Relaxed structures from a DFT study of the gas-phase oxidative addition Pt(CH2CHCH2)2 + HI → PtH(CH2CHCH2)2I

They can include metastable forms and fragments. Learned potentials proposed many of the starting structures.

A free molecule (6 C, 11 H, 1 I and 1 Pt atoms, singlet), relaxed in ωB97X-D3(BJ):
19
pbc="F F F"
Pt 0.565 0.049 -0.249
C -0.466 1.731 0.64
H -1.033 1.575 1.562
H 0.232 2.571 0.671
C -1.097 1.388 -0.603
H -2.056 0.86 -0.587
C -0.34 1.392 -1.789
H 0.442 2.136 -1.953
H -0.754 0.925 -2.686
C -0.791 -1.859 0.078
H -0.259 -2.536 -0.593
H -1.88 -1.821 -0.02
C -0.2 -1.386 1.249
H -0.841 -0.901 1.994
C 1.225 -1.19 1.357
H 1.59 -0.705 2.267
H 1.898 -1.943 0.936
H 1.791 1.018 -0.257
I 1.974 -1.303 -2.017
